Relaxed structures from a DFT study of interstitial Cu at the perfect 60° dislocation in Si (Fd-3m)

They can include metastable forms and reference structures, such as a clean host or a free molecule. Learned potentials proposed many of the starting structures, and made any amorphous part.

The defect in the dipole's cell (CuSi576, charge +1), relaxed in r2SCAN:
577
Lattice="18.2425 -18.9558 -1.0481 21.6862 18.9558 0.6063 0 0 15.3992" pbc="T T T"
Si 23.808 -0.401 -0.181
Si 25.949 0.45 -0.184
Si 17.617 -2.762 -0.061
Cu 30.027 -1.081 -0.108
Si 19.83 -16.2 0.008
Si 22.115 -15.4 0.021
Si 20.042 -6.721 0.05
Si 22.252 -5.924 0.048
Si 15.469 -3.599 0.006
Si 22.084 -3.56 -0.034
Si 24.288 -2.738 -0.015
Si 15.511 -15.417 0.064
Si 15.647 -13.07 0.134
Si 22.278 -13.03 0.07
Si 24.552 -12.263 0.111
Si 17.851 -12.244 0.087
Si 17.89 -9.887 0.106
Si 24.595 -9.866 0.107
Si 20.1 -9.084 0.081
Si 13.496 -6.838 0.144
Si 26.84 -6.623 0.119
Si 15.636 -5.953 0.086
Si 11.297 -3.182 0.141
Si 28.95 -3.242 0.119
Si 13.537 -9.157 0.174
Si 26.853 -9.058 0.166
Si 29.105 -5.724 0.175
Si 11.338 -9.888 0.342
Si 10.892 -0.934 0.33
Si 31.75 -2.602 0.361
Si 9.127 -6.146 0.481
Si 38.808 -0.426 0.511
Si 32.349 -0.27 0.477
Si 34.609 0.438 0.508
Si 6.913 -6.789 0.602
Si 9.143 -3.86 0.586
Si 34.982 2.766 0.73
Si 4.994 -2.749 0.755
Si 30.8 3.831 0.906
Si 33.023 6.76 0.88
Si 5.44 -0.413 0.968
Si 7.713 0.31 1.037
Si 1.157 0.412 0.972
Si 30.806 6.121 1.005
Si 8.402 2.621 1.133
Si 28.597 9.86 1.14
Si 29.056 0.826 1.208
Si 28.655 3.112 1.31
Si 10.841 3.294 1.341
Si 10.84 5.749 1.295
Si 26.438 6.803 1.332
Si 13.087 9.069 1.313
Si 26.4 9.125 1.304
Si 24.306 13.063 1.348
Si 17.673 5.914 1.432
Si 24.29 5.936 1.394
Si 13.092 6.641 1.359
Si 19.885 6.709 1.43
Si 19.837 9.072 1.4
Si 15.344 9.864 1.374
Si 22.048 9.876 1.375
Si 22.099 12.235 1.394
Si 15.397 12.259 1.372
Si 17.672 13.019 1.412
Si 24.463 15.415 1.417
Si 15.616 2.727 1.495
Si 22.299 2.748 1.541
Si 17.824 3.548 1.515
Si 24.448 3.585 1.477
Si 17.846 15.385 1.463
Si 20.13 16.187 1.475
Si 13.97 -0.458 1.675
Si 20.526 -0.413 1.726
Si 16.107 0.39 1.663
Si 22.702 0.407 1.736
Si 27.131 -0.297 1.79
Si 18.767 -15.398 1.946
Si 18.743 -3.569 1.88
Si 14.37 -2.808 1.926
Si 20.925 -2.76 1.87
Si 16.532 -16.235 1.971
Si 18.932 -13.038 2.002
Si 21.17 -12.237 1.996
Si 21.216 -9.87 2.005
Si 16.795 -9.098 2.036
Si 23.453 -9.081 2.023
Si 16.733 -6.745 2.012
Si 23.409 -6.703 1.985
Si 18.916 -5.928 1.967
Si 25.642 -5.885 2.025
Si 12.361 -3.911 2.046
Si 25.491 -3.506 1.954
Si 27.712 -2.606 2.035
Si 14.581 -12.261 2.068
Si 14.611 -9.925 2.096
Si 27.973 -9.911 2.109
Si 30.228 -6.597 2.134
Si 12.433 -6.194 2.122
Si 32.525 -5.882 2.247
Si 10.235 -9.169 2.305
Si 32.675 -3.5 2.337
Si 31.218 0.715 2.298
Si 10.228 -6.868 2.366
Si 35.017 -2.761 2.355
Si 35.526 -0.431 2.449
Si 8.125 -2.954 2.546
Si 37.793 0.382 2.458
Si 5.866 -5.968 2.551
Si 5.94 -3.641 2.647
Si 33.972 3.619 2.677
Si 10.845 -0.901 2.775
Si 31.765 2.949 2.778
Si 34.061 5.947 2.778
Si 2.198 -0.401 2.898
Si 4.485 0.404 2.936
Si 8.568 -0.671 2.958
Si 4.958 2.743 2.994
Si 29.715 6.821 2.978
Si 29.697 9.125 3.036
Si 7.303 3.468 3.059
Si 7.421 5.861 3.092
Si 27.556 6.019 3.227
Si 9.709 6.606 3.196
Si 11.96 9.917 3.215
Si 25.311 9.926 3.223
Si 12.146 2.627 3.321
Si 27.65 3.684 3.349
Si 14.283 5.881 3.305
Si 16.518 6.694 3.344
Si 23.186 6.727 3.318
Si 16.482 9.074 3.308
Si 23.136 9.08 3.293
Si 18.722 9.859 3.324
Si 18.778 12.226 3.335
Si 25.348 12.254 3.257
Si 21.018 13.027 3.33
Si 25.544 2.801 3.421
Si 14.391 3.498 3.383
Si 21.167 3.559 3.447
Si 21.003 5.917 3.362
Si 21.199 15.387 3.389
Si 23.441 16.217 3.371
Si 12.685 0.307 3.502
Si 18.985 2.749 3.461
Si 17.213 -0.423 3.63
Si 19.375 0.402 3.623
Si 23.898 -0.392 3.689
Si 26.056 0.496 3.71
Si 22.085 -3.556 3.82
Si 17.625 -2.766 3.796
Si 24.293 -2.738 3.85
Si 19.83 -16.197 3.861
Si 15.476 -15.43 3.903
Si 22.111 -15.394 3.871
Si 22.274 -13.028 3.92
Si 17.844 -12.251 3.935
Si 20.099 -9.085 3.929
Si 20.043 -6.721 3.897
Si 15.637 -5.957 3.942
Si 22.255 -5.922 3.897
Si 15.481 -3.602 3.852
Si 11.219 -3.002 3.855
Si 15.634 -13.076 3.973
Si 24.546 -12.264 3.958
Si 17.887 -9.891 3.954
Si 24.59 -9.872 3.956
Si 26.846 -9.072 4.015
Si 13.51 -6.874 4.049
Si 26.832 -6.647 3.971
Si 29.083 -5.758 4.033
Si 29.065 -3.312 3.984
Si 13.543 -9.184 4.054
Si 11.338 -9.905 4.198
Si 31.497 -2.634 4.206
Si 32.088 -0.31 4.232
Si 9.136 -6.101 4.318
Si 34.424 0.412 4.333
Si 6.923 -6.762 4.444
Si 9.135 -3.802 4.41
Si 38.821 -0.432 4.371
Si 5.02 -2.751 4.621
Si 34.935 2.737 4.567
Si 33.017 6.742 4.739
Si 1.147 0.417 4.818
Si 30.801 3.787 4.781
Si 5.541 -0.425 4.858
Si 30.803 6.084 4.866
Si 7.884 0.289 4.975
Si 8.435 2.627 4.993
Si 28.6 9.885 4.984
Si 10.846 5.753 5.149
Si 26.429 6.838 5.12
Si 26.398 9.152 5.12
Si 10.856 3.302 5.199
Si 24.292 5.944 5.239
Si 13.095 6.644 5.208
Si 13.086 9.072 5.163
Si 15.345 9.862 5.225
Si 22.049 9.876 5.226
Si 22.101 12.236 5.246
Si 15.397 12.253 5.228
Si 24.312 13.058 5.208
Si 15.605 2.728 5.342
Si 28.717 2.971 5.315
Si 24.439 3.592 5.333
Si 17.67 5.91 5.283
Si 19.883 6.707 5.283
Si 19.836 9.071 5.251
Si 17.672 13.015 5.263
Si 17.853 15.379 5.322
Si 24.479 15.413 5.281
Si 20.132 16.184 5.326
Si 22.293 2.754 5.385
Si 17.82 3.543 5.365
Si 13.837 -0.502 5.497
Si 16.002 0.379 5.497
Si 20.535 -0.414 5.56
Si 22.696 0.412 5.556
Si 18.747 -3.572 5.735
Si 20.926 -2.76 5.723
Si 27.236 -0.319 5.686
Si 16.515 -16.234 5.813
Si 18.757 -15.403 5.795
Si 21.167 -12.241 5.848
Si 23.409 -6.705 5.836
Si 18.924 -5.93 5.818
Si 12.288 -3.741 5.809
Si 25.526 -3.508 5.797
Si 14.372 -2.811 5.763
Si 18.927 -13.042 5.852
Si 14.596 -12.276 5.923
Si 21.214 -9.872 5.856
Si 16.799 -9.096 5.887
Si 23.452 -9.084 5.873
Si 16.741 -6.742 5.863
Si 12.385 -6.066 5.938
Si 25.643 -5.89 5.876
Si 27.774 -2.637 5.862
Si 14.629 -9.951 5.955
Si 27.972 -9.913 5.96
Si 30.227 -6.609 5.984
Si 10.239 -9.147 6.146
Si 32.517 -5.871 6.091
Si 32.641 -3.482 6.131
Si 10.22 -6.845 6.206
Si 34.991 -2.756 6.19
Si 31.373 0.655 6.233
Si 35.477 -0.422 6.252
Si 37.763 0.384 6.288
Si 5.885 -5.964 6.407
Si 8.188 -2.954 6.419
Si 29.092 0.874 6.403
Si 5.986 -3.633 6.511
Si 34.004 3.623 6.537
Si 31.818 2.936 6.64
Si 34.076 5.949 6.632
Si 2.179 -0.398 6.729
Si 4.446 0.415 6.746
Si 4.956 2.747 6.836
Si 29.707 6.847 6.817
Si 8.771 -0.729 6.915
Si 7.302 3.481 6.9
Si 7.419 5.868 6.938
Si 29.701 9.146 6.877
Si 9.707 6.609 7.045
Si 27.57 3.885 7.122
Si 27.503 6.167 7.053
Si 23.142 9.084 7.143
Si 11.96 9.911 7.07
Si 25.33 9.9 7.08
Si 25.367 12.238 7.111
Si 12.149 2.596 7.18
Si 14.388 3.488 7.237
Si 14.279 5.875 7.156
Si 21.011 5.916 7.212
Si 16.514 6.689 7.195
Si 23.195 6.732 7.167
Si 16.48 9.069 7.159
Si 18.718 9.856 7.175
Si 18.774 12.223 7.186
Si 21.014 13.023 7.18
Si 21.192 15.383 7.24
Si 23.427 16.22 7.214
Si 18.987 2.75 7.31
Si 25.554 2.794 7.254
Si 21.171 3.557 7.299
Si 17.208 -0.418 7.446
Si 12.749 0.281 7.426
Si 23.811 -0.401 7.518
Si 19.382 0.402 7.454
Si 25.95 0.445 7.51
Si 17.613 -2.76 7.638
Si 19.828 -16.202 7.708
Si 22.113 -15.402 7.721
Si 20.042 -6.723 7.75
Si 22.253 -5.925 7.748
Si 15.467 -3.598 7.706
Si 22.094 -3.56 7.665
Si 24.302 -2.737 7.685
Si 15.488 -15.433 7.765
Si 15.639 -13.082 7.834
Si 22.275 -13.033 7.77
Si 17.844 -12.251 7.787
Si 24.548 -12.269 7.811
Si 17.888 -9.891 7.805
Si 24.592 -9.874 7.807
Si 20.099 -9.086 7.781
Si 13.497 -6.835 7.844
Si 26.838 -6.646 7.82
Si 15.637 -5.951 7.786
Si 29.089 -3.301 7.84
Si 11.297 -3.182 7.841
Si 13.539 -9.153 7.874
Si 26.847 -9.072 7.866
Si 29.091 -5.754 7.884
Si 11.34 -9.883 8.041
Si 10.892 -0.933 8.03
Si 31.535 -2.633 8.053
Si 32.236 -0.328 8.148
Si 9.127 -6.145 8.181
Si 38.806 -0.428 8.211
Si 34.511 0.397 8.215
Si 6.914 -6.789 8.304
Si 9.143 -3.859 8.287
Si 34.956 2.731 8.426
Si 4.997 -2.75 8.454
Si 30.795 3.842 8.595
Si 33.026 6.768 8.579
Si 5.442 -0.414 8.667
Si 7.714 0.309 8.736
Si 1.156 0.41 8.672
Si 30.812 6.126 8.7
Si 29.042 0.908 8.85
Si 8.403 2.62 8.832
Si 28.598 9.86 8.841
Si 28.64 3.157 9.024
Si 10.841 3.293 9.041
Si 10.84 5.747 8.995
Si 26.435 6.813 9.029
Si 13.086 9.065 9.013
Si 26.399 9.131 9.005
Si 24.308 13.059 9.045
Si 17.673 5.914 9.131
Si 24.29 5.939 9.092
Si 13.092 6.639 9.059
Si 19.885 6.709 9.129
Si 19.837 9.071 9.099
Si 15.342 9.863 9.073
Si 22.049 9.875 9.074
Si 22.101 12.233 9.093
Si 15.392 12.258 9.071
Si 17.667 13.019 9.111
Si 24.467 15.412 9.115
Si 15.616 2.729 9.194
Si 22.299 2.75 9.239
Si 17.824 3.549 9.214
Si 24.447 3.588 9.168
Si 17.837 15.387 9.161
Si 20.124 16.186 9.174
Si 13.969 -0.457 9.375
Si 20.523 -0.412 9.424
Si 16.106 0.391 9.363
Si 22.698 0.408 9.429
Si 27.175 -0.291 9.455
Si 18.764 -15.4 9.644
Si 18.741 -3.569 9.577
Si 25.531 -3.497 9.64
Si 14.369 -2.808 9.626
Si 20.922 -2.76 9.563
Si 16.528 -16.238 9.667
Si 18.931 -13.039 9.701
Si 21.169 -12.238 9.696
Si 21.217 -9.87 9.705
Si 16.793 -9.099 9.736
Si 23.455 -9.079 9.722
Si 16.732 -6.746 9.711
Si 23.413 -6.7 9.684
Si 18.915 -5.929 9.666
Si 25.647 -5.881 9.72
Si 12.36 -3.911 9.746
Si 27.773 -2.604 9.697
Si 14.578 -12.264 9.766
Si 14.61 -9.927 9.795
Si 27.972 -9.917 9.81
Si 30.227 -6.614 9.833
Si 12.433 -6.193 9.822
Si 32.519 -5.879 9.944
Si 10.236 -9.167 10.005
Si 32.641 -3.493 9.983
Si 34.994 -2.762 10.046
Si 31.169 0.709 9.964
Si 10.228 -6.867 10.066
Si 35.514 -0.434 10.13
Si 8.125 -2.954 10.247
Si 37.782 0.38 10.152
Si 5.866 -5.968 10.252
Si 5.94 -3.641 10.348
Si 33.962 3.613 10.367
Si 10.845 -0.901 10.476
Si 31.76 2.929 10.454
Si 34.058 5.942 10.473
Si 2.201 -0.402 10.595
Si 4.487 0.404 10.635
Si 8.568 -0.671 10.658
Si 4.958 2.742 10.693
Si 29.717 6.818 10.677
Si 29.699 9.123 10.738
Si 7.303 3.466 10.759
Si 7.421 5.858 10.792
Si 27.549 6.047 10.937
Si 9.708 6.602 10.896
Si 11.96 9.907 10.919
Si 25.31 9.927 10.925
Si 12.146 2.627 11.022
Si 27.636 3.72 11.048
Si 14.283 5.882 11.005
Si 16.518 6.693 11.044
Si 23.187 6.727 11.017
Si 16.482 9.073 11.007
Si 23.136 9.08 10.993
Si 18.722 9.858 11.023
Si 18.779 12.225 11.031
Si 25.347 12.254 10.959
Si 21.019 13.026 11.028
Si 25.543 2.807 11.111
Si 14.391 3.498 11.084
Si 21.167 3.559 11.145
Si 21.003 5.917 11.061
Si 21.203 15.385 11.083
Si 23.445 16.216 11.067
Si 12.685 0.307 11.203
Si 18.985 2.749 11.161
Si 17.213 -0.423 11.33
Si 19.375 0.402 11.322
Si 23.901 -0.388 11.376
Si 26.061 0.502 11.366
Si 22.083 -3.556 11.507
Si 17.625 -2.767 11.494
Si 24.291 -2.736 11.521
Si 19.831 -16.197 11.557
Si 15.475 -15.431 11.6
Si 22.111 -15.394 11.569
Si 22.275 -13.027 11.618
Si 17.843 -12.252 11.634
Si 20.098 -9.085 11.628
Si 20.042 -6.721 11.595
Si 15.635 -5.959 11.641
Si 22.254 -5.922 11.594
Si 15.48 -3.604 11.551
Si 11.219 -3.002 11.556
Si 15.633 -13.077 11.671
Si 24.547 -12.264 11.657
Si 17.887 -9.892 11.653
Si 24.591 -9.871 11.655
Si 26.846 -9.071 11.714
Si 13.508 -6.877 11.749
Si 26.833 -6.646 11.667
Si 29.084 -5.756 11.726
Si 29.067 -3.308 11.679
Si 13.541 -9.188 11.753
Si 11.334 -9.911 11.897
Si 31.503 -2.634 11.889
Si 32.08 -0.306 11.895
Si 9.136 -6.101 12.019
Si 34.422 0.412 12.017
Si 6.923 -6.762 12.145
Si 9.135 -3.802 12.111
Si 38.825 -0.433 12.058
Si 5.019 -2.751 12.321
Si 34.932 2.735 12.257
Si 33.014 6.735 12.436
Si 1.149 0.417 12.513
Si 30.812 3.764 12.467
Si 5.541 -0.425 12.558
Si 30.8 6.07 12.566
Si 7.884 0.289 12.675
Si 8.435 2.627 12.693
Si 28.6 9.884 12.684
Si 10.847 5.753 12.85
Si 26.425 6.846 12.83
Si 26.396 9.159 12.828
Si 10.856 3.302 12.9
Si 24.291 5.943 12.939
Si 13.095 6.643 12.911
Si 13.087 9.071 12.865
Si 15.346 9.861 12.924
Si 22.049 9.876 12.926
Si 22.101 12.236 12.945
Si 15.4 12.253 12.918
Si 24.312 13.058 12.909
Si 15.605 2.727 13.042
Si 28.717 2.992 13.003
Si 24.438 3.59 13.027
Si 17.67 5.91 12.983
Si 19.883 6.706 12.983
Si 19.836 9.071 12.95
Si 17.675 13.014 12.959
Si 17.86 15.378 12.998
Si 24.479 15.414 12.98
Si 20.137 16.183 13.017
Si 22.291 2.754 13.084
Si 17.82 3.542 13.065
Si 13.837 -0.503 13.197
Si 16.002 0.378 13.197
Si 22.701 0.412 13.25
Si 20.538 -0.414 13.258
Si 18.748 -3.572 13.432
Si 20.928 -2.761 13.416
Si 27.196 -0.309 13.356
Si 16.52 -16.231 13.507
Si 18.761 -15.401 13.491
Si 21.168 -12.24 13.546
Si 23.405 -6.707 13.534
Si 18.923 -5.931 13.517
Si 12.288 -3.743 13.509
Si 25.479 -3.515 13.478
Si 14.372 -2.812 13.463
Si 27.703 -2.628 13.51
Si 18.929 -13.041 13.55
Si 14.593 -12.281 13.622
Si 21.214 -9.873 13.555
Si 16.798 -9.098 13.586
Si 23.451 -9.085 13.571
Si 16.74 -6.744 13.562
Si 12.384 -6.068 13.638
Si 25.637 -5.891 13.569
Si 14.626 -9.954 13.654
Si 27.974 -9.906 13.659
Si 30.234 -6.593 13.676
Si 10.238 -9.152 13.845
Si 32.53 -5.872 13.786
Si 32.691 -3.484 13.785
Si 10.219 -6.848 13.905
Si 35.027 -2.757 13.877
Si 35.496 -0.42 13.927
Si 31.396 0.643 13.916
Si 37.778 0.386 13.979
Si 5.883 -5.963 14.106
Si 8.187 -2.953 14.12
Si 29.073 0.855 14.083
Si 5.984 -3.632 14.212
Si 34.005 3.614 14.232
Si 31.81 2.936 14.348
Si 34.07 5.943 14.33
Si 2.178 -0.397 14.427
Si 4.446 0.417 14.446
Si 4.957 2.749 14.535
Si 29.708 6.838 14.516
Si 8.77 -0.729 14.615
Si 7.302 3.483 14.6
Si 7.42 5.871 14.637
Si 29.7 9.141 14.576
Si 9.709 6.613 14.745
Si 27.571 3.864 14.827
Si 27.506 6.156 14.755
Si 23.141 9.083 14.844
Si 11.962 9.92 14.772
Si 25.327 9.904 14.785
Si 25.365 12.242 14.814
Si 12.149 2.595 14.88
Si 14.388 3.487 14.937
Si 14.28 5.874 14.857
Si 21.01 5.915 14.912
Si 16.514 6.689 14.895
Si 23.194 6.73 14.868
Si 16.48 9.069 14.858
Si 18.719 9.856 14.874
Si 18.776 12.223 14.884
Si 21.014 13.024 14.879
Si 21.19 15.383 14.936
Si 23.426 16.221 14.913
Si 18.988 2.748 15.011
Si 25.544 2.794 14.955
Si 21.172 3.555 14.999
Si 17.21 -0.419 15.145
Si 12.749 0.28 15.125
Si 19.386 0.401 15.153
